Relaxed structures: R3m MoS2(0001) on P213 ZrOS(110)

10 cells of MoS2(0001) on 2 of ZrOS(110), with [10-10] along [001]; the film is strained by +3.7% and +1.6% in the plane and −1.1% along its normal. The learned potential PET-MAD placed the film on the substrate, for up to three pairs of terminations. DFT then relaxed up to 6 Å on each side of the interface, with the rest of the substrate held and the rest of the film rigid, and the same atoms of each slab alone.

The interface (40 Mo, 40 O, 120 S and 40 Zr atoms), relaxed in r2SCAN+rVV10:
240
Lattice="5.708 0 0 0 16.1447 0 0 0 57.6" pbc="T T F"
S 5.125 6.307 7.044
S 5.125 14.38 7.044
S 0.274 2.587 7.538
S 0.274 10.659 7.538
O 2.346 5.165 7.816
O 2.346 13.237 7.816
Zr 4.727 0.52 8.063
Zr 4.727 8.592 8.063
O 3.213 1.991 8.356
Zr 3.85 4.045 8.375
O 3.213 10.063 8.356
Zr 3.85 12.117 8.375
Zr 1.07 5.971 9.087
O 0.639 8.054 9.085
Zr 1.07 14.044 9.087
O 0.639 16.126 9.085
Zr 1.822 1.511 9.79
O 5.167 4.804 9.752
S 3.314 7.425 9.841
Zr 1.822 9.584 9.79
O 5.167 12.876 9.752
S 3.314 15.497 9.841
S 2.386 4.021 10.485
S 2.386 12.093 10.485
S 5.21 2.026 11.092
S 5.21 10.098 11.092
O 2.308 1.268 11.806
Zr 4.704 4.633 11.799
S 0.479 6.715 11.802
O 2.308 9.341 11.806
Zr 4.704 12.706 11.799
S 0.479 14.788 11.802
Zr 3.876 0 12.375
Zr 3.876 8.072 12.375
O 3.394 6.054 12.566
O 3.394 14.127 12.566
O 0.54 4.036 13.057
O 0.54 12.108 13.057
Zr 1.022 2.018 13.248
Zr 1.022 10.09 13.248
O 5.168 0.764 13.821
S 3.327 3.367 13.821
Zr 1.832 5.482 13.821
O 5.168 8.836 13.821
S 3.327 11.44 13.821
Zr 1.832 13.554 13.821
S 2.381 0 14.489
S 2.381 8.072 14.489
S 5.235 6.054 15.17
S 5.235 14.127 15.17
Zr 4.686 0.572 15.839
S 0.473 2.687 15.839
O 2.314 5.291 15.839
Zr 4.686 8.645 15.839
S 0.473 10.759 15.839
O 2.314 13.363 15.839
Zr 3.876 4.036 16.411
Zr 3.876 12.108 16.411
O 3.394 2.018 16.603
O 3.394 10.09 16.603
O 0.54 0 17.093
O 0.54 8.072 17.093
Zr 1.022 6.054 17.285
Zr 1.022 14.127 17.285
Zr 1.832 1.446 17.857
O 5.168 4.8 17.857
S 3.327 7.404 17.857
Zr 1.832 9.518 17.857
O 5.168 12.872 17.857
S 3.327 15.476 17.857
S 2.381 4.036 18.526
S 2.381 12.108 18.526
S 5.235 2.018 19.206
S 5.235 10.09 19.206
O 2.314 1.254 19.875
Zr 4.686 4.609 19.875
S 0.473 6.723 19.875
O 2.314 9.327 19.875
Zr 4.686 12.681 19.875
S 0.473 14.795 19.875
Zr 3.876 0 20.447
Zr 3.876 8.072 20.447
O 3.394 6.054 20.639
O 3.394 14.127 20.639
O 0.54 4.036 21.129
O 0.54 12.108 21.129
Zr 1.019 2.022 21.305
Zr 1.02 10.094 21.306
O 5.159 0.756 21.884
S 3.329 3.375 21.893
Zr 1.843 5.471 21.893
O 5.158 8.833 21.886
S 3.331 11.444 21.897
Zr 1.847 13.538 21.898
S 2.358 0 22.593
S 2.356 8.075 22.586
S 5.237 6.079 23.197
S 5.246 14.147 23.202
Zr 4.69 0.508 23.906
S 0.472 2.662 23.859
O 2.309 5.303 23.913
Zr 4.679 8.59 23.909
S 0.476 10.732 23.873
O 2.323 13.369 23.918
O 3.493 2.027 24.617
Zr 3.922 4.12 24.577
O 3.483 10.099 24.635
Zr 3.941 12.19 24.594
O 0.393 0.025 25.328
Zr 0.99 6.031 25.314
O 0.383 8.096 25.334
Zr 1.014 14.107 25.318
Zr 1.889 1.491 25.651
Zr 1.878 9.561 25.682
O 5.175 4.917 25.868
O 5.205 12.992 25.877
S 3.159 7.478 26.067
S 3.17 15.552 26.102
S 2.24 3.832 26.53
S 2.285 11.92 26.56
S 0.956 2.478 29.25
S 0.98 5.733 29.227
S 0.986 8.974 29.206
S 0.952 15.404 29.239
S 3.824 0.894 29.253
S 3.856 4.12 29.259
S 3.857 7.334 29.257
S 3.833 10.573 29.253
S 0.927 12.196 29.287
S 3.812 13.792 29.253
Mo 1.922 0.877 30.774
Mo 4.778 2.5 30.793
Mo 1.942 4.114 30.756
Mo 4.798 5.73 30.788
Mo 1.948 7.345 30.751
Mo 4.789 8.957 30.774
Mo 1.927 10.578 30.769
Mo 4.761 12.187 30.806
Mo 1.914 13.799 30.783
Mo 4.765 15.412 30.78
S 3.812 0.884 32.311
S 0.98 2.503 32.299
S 3.824 4.119 32.311
S 0.998 5.733 32.29
S 3.83 7.346 32.305
S 0.982 8.952 32.283
S 3.815 10.556 32.313
S 0.965 12.182 32.32
S 3.806 13.808 32.32
S 0.957 15.416 32.304
S 5.667 0.89 35.325
S 2.813 2.505 35.325
S 5.667 4.119 35.325
S 2.813 5.734 35.325
S 5.667 7.348 35.325
S 2.813 8.963 35.325
S 5.667 10.577 35.325
S 2.813 12.191 35.325
S 5.667 13.806 35.325
S 2.813 15.421 35.325
Mo 3.77 0.889 36.857
Mo 0.916 2.503 36.857
Mo 3.77 4.118 36.857
Mo 0.916 5.732 36.857
Mo 3.77 7.347 36.857
Mo 0.916 8.961 36.857
Mo 3.77 10.576 36.857
Mo 0.916 12.19 36.857
Mo 3.77 13.805 36.857
Mo 0.916 15.419 36.857
S 5.667 0.888 38.39
S 2.813 2.503 38.39
S 5.667 4.117 38.39
S 2.813 5.732 38.39
S 5.667 7.346 38.39
S 2.813 8.96 38.39
S 5.667 10.575 38.39
S 2.813 12.189 38.39
S 5.667 13.804 38.39
S 2.813 15.418 38.39
S 1.862 0.89 41.459
S 4.716 2.505 41.459
S 1.862 4.119 41.459
S 4.716 5.734 41.459
S 1.862 7.348 41.459
S 4.716 8.963 41.459
S 1.862 10.577 41.459
S 4.716 12.191 41.459
S 1.862 13.806 41.459
S 4.716 15.421 41.459
Mo 5.672 0.889 42.992
Mo 2.818 2.503 42.992
Mo 5.672 4.118 42.992
Mo 2.818 5.732 42.992
Mo 5.672 7.347 42.992
Mo 2.818 8.961 42.992
Mo 5.672 10.576 42.992
Mo 2.818 12.19 42.992
Mo 5.672 13.805 42.992
Mo 2.818 15.419 42.992
S 1.862 0.888 44.525
S 4.716 2.503 44.525
S 1.862 4.117 44.525
S 4.716 5.732 44.525
S 1.862 7.346 44.525
S 4.716 8.96 44.525
S 1.862 10.575 44.525
S 4.716 12.189 44.525
S 1.862 13.804 44.525
S 4.716 15.418 44.525
S 3.754 0.892 47.549
S 0.9 2.507 47.549
S 3.754 4.121 47.549
S 0.9 5.736 47.549
S 3.754 7.35 47.549
S 0.9 8.964 47.549
S 3.754 10.579 47.549
S 0.9 12.193 47.549
S 3.754 13.808 47.549
S 0.9 15.422 47.549
Mo 1.856 0.889 49.081
Mo 4.71 2.504 49.081
Mo 1.856 4.118 49.081
Mo 4.71 5.733 49.081
Mo 1.856 7.347 49.081
Mo 4.71 8.962 49.081
Mo 1.856 10.576 49.081
Mo 4.71 12.191 49.081
Mo 1.856 13.805 49.081
Mo 4.71 15.42 49.081
S 3.753 0.89 50.614
S 0.899 2.504 50.614
S 3.753 4.119 50.614
S 0.899 5.733 50.614
S 3.753 7.347 50.614
S 0.899 8.962 50.614
S 3.753 10.576 50.614
S 0.899 12.191 50.614
S 3.753 13.805 50.614
S 0.899 15.42 50.614

The strained slab of R3m MoS2(0001) alone (40 Mo and 80 S atoms), relaxed in r2SCAN+rVV10:
120
Lattice="5.708 0 0 0 16.1447 0 0 0 34.56" pbc="T T F"
S 3.755 0.888 6.587
S 0.901 2.503 6.587
S 3.755 4.118 6.587
S 0.901 5.732 6.587
S 3.755 7.347 6.587
S 0.901 8.961 6.586
S 3.755 10.575 6.587
S 0.901 12.19 6.586
S 3.755 13.804 6.587
S 0.901 15.419 6.587
Mo 1.858 0.888 8.114
Mo 4.712 2.503 8.114
Mo 1.858 4.118 8.114
Mo 4.712 5.732 8.114
Mo 1.858 7.347 8.114
Mo 4.712 8.961 8.114
Mo 1.858 10.575 8.114
Mo 4.712 12.19 8.114
Mo 1.858 13.804 8.114
Mo 4.712 15.419 8.114
S 3.755 0.888 9.64
S 0.901 2.503 9.641
S 3.755 4.118 9.641
S 0.901 5.732 9.641
S 3.756 7.347 9.641
S 0.902 8.961 9.641
S 3.756 10.575 9.641
S 0.902 12.189 9.641
S 3.756 13.804 9.641
S 0.901 15.418 9.641
S 5.653 0.892 12.683
S 2.799 2.507 12.683
S 5.653 4.121 12.683
S 2.799 5.736 12.683
S 5.653 7.35 12.683
S 2.799 8.965 12.683
S 5.653 10.579 12.683
S 2.799 12.194 12.683
S 5.653 13.808 12.683
S 2.799 15.423 12.683
Mo 3.756 0.891 14.216
Mo 0.902 2.506 14.216
Mo 3.756 4.12 14.216
Mo 0.902 5.734 14.216
Mo 3.756 7.349 14.216
Mo 0.902 8.963 14.216
Mo 3.756 10.578 14.216
Mo 0.902 12.192 14.216
Mo 3.756 13.807 14.216
Mo 0.902 15.421 14.216
S 5.654 0.89 15.749
S 2.8 2.505 15.749
S 5.654 4.119 15.749
S 2.8 5.734 15.749
S 5.654 7.348 15.749
S 2.8 8.963 15.749
S 5.654 10.577 15.749
S 2.8 12.191 15.749
S 5.654 13.806 15.749
S 2.8 15.42 15.749
S 1.848 0.892 18.818
S 4.702 2.507 18.818
S 1.848 4.121 18.818
S 4.702 5.736 18.818
S 1.848 7.35 18.818
S 4.702 8.965 18.818
S 1.848 10.579 18.818
S 4.702 12.194 18.818
S 1.848 13.808 18.818
S 4.702 15.423 18.818
Mo 5.659 0.891 20.351
Mo 2.804 2.506 20.351
Mo 5.659 4.12 20.351
Mo 2.804 5.734 20.351
Mo 5.659 7.349 20.351
Mo 2.804 8.963 20.351
Mo 5.659 10.578 20.351
Mo 2.804 12.192 20.351
Mo 5.659 13.807 20.351
Mo 2.804 15.421 20.351
S 1.848 0.89 21.884
S 4.702 2.505 21.884
S 1.848 4.119 21.884
S 4.702 5.734 21.884
S 1.848 7.348 21.884
S 4.702 8.963 21.884
S 1.848 10.577 21.884
S 4.702 12.191 21.884
S 1.848 13.806 21.884
S 4.702 15.42 21.884
S 3.74 0.894 24.908
S 0.886 2.509 24.908
S 3.74 4.123 24.908
S 0.886 5.738 24.908
S 3.74 7.352 24.908
S 0.886 8.967 24.908
S 3.74 10.581 24.908
S 0.886 12.195 24.908
S 3.74 13.81 24.908
S 0.886 15.425 24.908
Mo 1.842 0.892 26.44
Mo 4.696 2.506 26.44
Mo 1.842 4.12 26.44
Mo 4.696 5.735 26.44
Mo 1.842 7.349 26.44
Mo 4.696 8.964 26.44
Mo 1.842 10.578 26.44
Mo 4.696 12.193 26.44
Mo 1.842 13.807 26.44
Mo 4.696 15.422 26.44
S 3.74 0.892 27.972
S 0.886 2.506 27.972
S 3.74 4.121 27.972
S 0.886 5.735 27.972
S 3.74 7.349 27.972
S 0.886 8.964 27.972
S 3.74 10.579 27.972
S 0.886 12.193 27.972
S 3.74 13.807 27.972
S 0.886 15.422 27.972
